Relaxed structures: amorphous SiO2/HfO2 with an oxide layer of 75% Mg and 25% Cs

Each slab has the added oxide between SiO2 below and HfO2 above. Learned potentials melted, quenched and relaxed it. DFT then relaxed only its middle, for up to 12 steps.

A slab (Cs2Hf24Mg6O103Si24), relaxed in r2SCAN:
159
Lattice="10.5 0 0 0 10.5 0 0 0 29" pbc="T T F"
O 7.371 4.934 5.433
O 4.651 5.591 5.405
O 2.756 3.813 5.641
O 6.246 7.569 5.62
O 1.428 1.684 5.68
O 9.384 2.866 5.675
O 9.777 0.232 5.945
Si 6.162 5.963 5.922
O 4.251 1.66 6.107
Si 10.389 1.69 6.249
Si 3.29 5.213 6.224
O 2.093 6.323 6.236
O 6.211 10.37 6.246
Si 2.782 2.344 6.329
O 6.855 2.518 6.285
Si 8.045 3.649 6.261
O 8.3 8.687 6.393
O 0.492 8.458 6.583
Si 6.706 8.83 6.566
Si 5.757 1.38 6.72
Si 9.676 9.382 6.828
Si 1.117 7.121 7.275
O 6.214 5.723 7.528
O 8.59 4.231 7.701
O 3.717 4.89 7.754
O 10.267 6.33 7.761
O 10.495 1.789 7.88
O 2.528 2.356 7.948
O 6.161 8.542 8.063
O 5.701 1.542 8.333
O 9.468 9.701 8.399
Si 9.78 4.975 8.527
O 2.06 7.514 8.546
O 0.676 4.146 8.565
Si 5.046 5.304 8.559
Si 1.121 2.605 8.722
O 5.513 3.958 9.369
Si 6.257 7.903 9.532
O 5.286 6.55 9.608
Si 5.904 2.423 9.682
O 7.892 7.929 9.825
Si 9.142 9.018 9.825
O 9.306 5.27 10.016
O 7.455 2.136 10.14
Si 1.561 7.714 10.127
O 1.076 2.181 10.256
O 0.115 8.475 10.251
O 5.497 8.854 10.587
O 1.207 6.273 10.805
O 8.639 10.223 10.781
O 2.787 8.457 10.885
O 5.06 1.963 11.007
Si 8.165 1.187 11.243
Si 10.294 5.578 11.277
Si 4.232 8.728 11.623
Si 0.481 2.548 11.738
O 9.444 1.936 11.852
O 0.226 4.165 11.927
O 9.399 6.52 12.197
O 4.222 10.306 12.163
O 6.956 0.787 12.384
Si 5.288 1.076 12.357
O 1.525 2.095 12.814
O 4.517 7.733 12.819
Mg 2.781 0.793 13.444
O 10.063 8.689 13.448
Si 9.12 7.374 13.567
O 7.622 8.084 13.607
O 4.719 1.567 13.786
Mg 5.944 7.212 13.935
Mg 7.87 10.069 13.916
O 1.635 10.048 14.146
O 9.524 0.489 14.553
Si 0.143 9.786 14.566
O 9.386 6.364 14.759
Cs 0.581 3.768 14.949
Cs 2.311 7.176 14.939
O 6.943 0.318 15.436
O 6.224 6.027 15.384
O 3.945 4.448 15.892
Hf 5.163 0.993 15.96
O 0.015 9.052 15.991
O 3.927 10.015 15.981
O 6.618 3.534 16.104
Si 5.529 4.729 16.122
Mg 8.599 1.097 16.211
Mg 8.172 6.288 16.209
O 4.597 2.281 17.42
O 9.164 2.492 17.507
O 8.383 7.706 17.544
O 1.712 2.752 17.721
O 8.911 5.133 17.68
O 1.983 8.019 17.68
O 5.369 8.005 17.737
O 1.819 0.008 17.843
O 5.599 0.064 17.818
O 5.431 5.09 17.776
O 1.699 5.237 17.768
O 8.791 10.363 17.778
Hf 3.405 3.938 17.971
Mg 7.299 3.9 18.029
Hf 0.225 9.23 17.96
Hf 3.615 9.255 17.976
Hf 7.066 9.106 18.241
Hf 0.055 3.898 18.262
O 7.041 2.394 19.203
Hf 1.864 6.652 19.25
Hf 8.818 1.296 19.299
Hf 1.823 1.378 19.315
Hf 5.264 1.448 19.305
Hf 8.745 6.52 19.284
Hf 5.338 6.573 19.294
O 0.014 7.695 19.273
O 3.619 7.746 19.514
O 3.529 2.586 19.598
O 3.573 5.234 19.633
O 0.041 2.509 19.688
O 7.128 5.221 19.726
O 7.052 7.751 19.709
O 0.062 10.472 19.709
O 3.635 10.492 19.662
O 0.021 5.227 19.782
O 7.156 10.438 19.811
O 1.831 1.117 21.413
O 5.325 1.116 21.407
O 8.834 1.119 21.405
O 1.831 6.366 21.41
O 5.329 6.367 21.41
O 8.832 6.37 21.407
O 1.829 3.844 21.603
O 5.326 3.845 21.599
O 8.828 3.847 21.6
O 1.832 9.093 21.601
O 5.327 9.095 21.605
O 8.831 9.099 21.601
Hf 0.078 4.964 21.893
Hf 3.578 4.965 21.895
Hf 7.078 4.964 21.893
Hf 0.082 10.215 21.894
Hf 3.579 10.213 21.899
Hf 7.079 10.212 21.892
Hf 1.829 2.38 22.995
Hf 5.327 2.379 22.988
Hf 8.829 2.378 22.988
Hf 1.829 7.629 22.993
Hf 5.329 7.628 22.994
Hf 8.83 7.631 22.989
O 0.079 1.089 23.365
O 3.58 1.09 23.367
O 7.08 1.089 23.358
O 0.076 3.53 23.419
O 3.579 3.531 23.421
O 7.076 3.528 23.414
O 0.08 6.341 23.361
O 3.578 6.339 23.365
O 7.08 6.339 23.361
O 0.08 8.782 23.419
O 3.578 8.78 23.425
O 7.079 8.78 23.418

A slab (Cs2Hf24Mg6O103Si24), relaxed in r2SCAN:
159
Lattice="10.5 0 0 0 10.5 0 0 0 29" pbc="T T F"
O 0.847 8.879 5.273
O 0.932 1.259 5.489
O 0.265 6.257 5.6
O 2.784 7.264 5.615
Si 1.23 7.497 6.043
Si 0.783 10.255 6.124
O 1.045 3.868 6.194
O 5.348 8.243 6.226
O 8.918 4.305 6.262
O 4.71 5.647 6.353
Si 10.377 4.962 6.507
Si 4.135 7.156 6.472
Si 1.398 2.364 6.618
O 9.794 10.191 6.721
O 8.168 1.87 6.844
O 2.973 2.084 6.919
O 4.761 0.127 7.01
O 6.418 3.913 7.04
O 2.071 10.156 7.143
Si 7.937 3.423 7.217
O 7.31 9.97 7.225
Si 5.804 9.42 7.294
Si 8.584 0.428 7.468
Si 3.33 0.616 7.549
Si 5.347 4.935 7.669
O 1.03 7.616 7.673
O 0.608 2.029 7.999
O 3.703 7.353 8.031
O 10.328 5.417 8.069
O 4.253 4.157 8.578
O 5.888 6.121 8.691
O 8.192 3.64 8.791
Si 0.256 6.779 8.838
O 5.713 8.797 8.797
O 9.165 0.664 8.989
Si 4.938 7.411 9.088
O 3.46 0.611 9.156
Si 10.418 1.645 9.392
O 9.445 7.383 9.567
O 1.401 6.589 9.946
Si 4.324 3.451 10.053
O 1.038 0.865 10.239
O 5.452 2.263 10.182
O 2.849 2.834 10.325
O 10.046 2.941 10.323
Si 8.598 3.718 10.347
Si 2.639 1.205 10.425
O 4.455 7.154 10.618
O 8.624 5.252 10.935
Si 9.022 6.864 11.07
O 6.928 0.101 11.238
O 4.672 4.573 11.177
O 7.698 2.742 11.281
Si 6.447 1.691 11.362
Si 1.498 7.022 11.514
O 7.862 7.931 11.527
Si 4.122 5.982 11.729
O 3.096 0.686 11.822
O 2.169 8.388 11.924
O 10.399 6.926 11.976
O 2.525 5.843 12.067
Si 7.14 9.282 12.232
Mg 3.57 9.563 12.594
O 5.596 8.796 12.683
Cs 0.033 10.097 12.68
O 5.726 1.807 12.773
O 4.859 6.363 13.139
Cs 1.037 3.324 13.266
O 7.885 9.634 13.577
Si 5.182 7.745 13.91
O 4.09 0.408 14.35
Si 5.057 1.795 14.253
O 3.809 8.492 14.421
O 4.142 3.069 14.476
O 8.954 6.875 14.685
O 9.988 0.922 15.021
O 8.684 3.566 14.962
O 6.135 7.624 15.196
Mg 8.081 8.554 15.201
O 6.302 1.541 15.286
Si 3.628 9.816 15.488
Hf 8.405 1.749 15.667
Hf 8.365 5.399 15.705
O 2.03 9.716 15.767
Mg 3.35 3.736 16.042
O 1.458 3.889 16.124
O 6.413 5.048 16.245
Mg 0.5 0.375 16.635
O 7.833 10.062 16.576
O 4.452 10.133 16.844
O 3.728 7.763 17.02
Hf 1.598 8.008 17.038
Hf 5.684 6.841 17.143
Mg 5.975 0.815 17.182
O 9.502 5.007 17.322
O 4.136 5.218 17.321
O 7.87 7.113 17.291
O 10.334 8.985 17.345
O 9.57 1.946 17.393
O 4.309 2.448 17.372
O 7.121 2.536 17.661
Hf 0.455 3.496 17.678
O 1.564 1.577 17.882
Hf 5.699 3.907 17.86
O 1.463 6.335 18.088
Hf 8.025 9.133 18.323
O 6.067 8.449 18.356
O 2.075 9.048 18.612
Hf 4.1 9.045 18.744
O 6.564 5.484 18.802
O 7.029 0.328 18.916
Hf 3.096 2.094 18.985
Hf 2.988 5.528 19.04
Hf 8.532 5.749 18.967
Hf 8.399 1.783 19.098
O 1.841 3.818 19.113
Mg 0.288 9.08 19.354
O 9.543 0.124 19.503
O 4.138 0.411 19.52
O 4.382 3.813 19.547
O 9.291 3.774 19.512
O 9.392 7.493 19.524
O 4.119 7.162 19.569
O 2.957 2.054 21.19
O 8.204 2.052 21.186
O 2.952 5.546 21.192
O 8.201 5.546 21.194
O 2.955 9.045 21.193
O 8.203 9.043 21.192
O 0.229 2.048 21.387
O 5.481 2.047 21.382
O 0.227 5.547 21.395
O 5.478 5.546 21.389
O 0.229 9.045 21.39
O 5.479 9.046 21.387
Hf 4.367 0.297 21.676
Hf 9.617 0.297 21.673
Hf 4.363 3.796 21.675
Hf 9.614 3.797 21.679
Hf 4.364 7.294 21.676
Hf 9.614 7.296 21.682
Hf 1.702 2.047 22.774
Hf 6.951 2.047 22.77
Hf 1.7 5.545 22.779
Hf 6.949 5.545 22.777
Hf 1.7 9.045 22.777
Hf 6.949 9.045 22.775
O 2.995 0.299 23.145
O 8.243 0.299 23.14
O 2.992 3.796 23.148
O 2.992 7.296 23.147
O 0.554 0.298 23.2
O 5.804 0.298 23.2
O 0.552 3.795 23.206
O 5.802 3.795 23.2
O 8.243 3.795 23.151
O 0.551 7.299 23.21
O 5.801 7.297 23.203
O 8.242 7.296 23.152
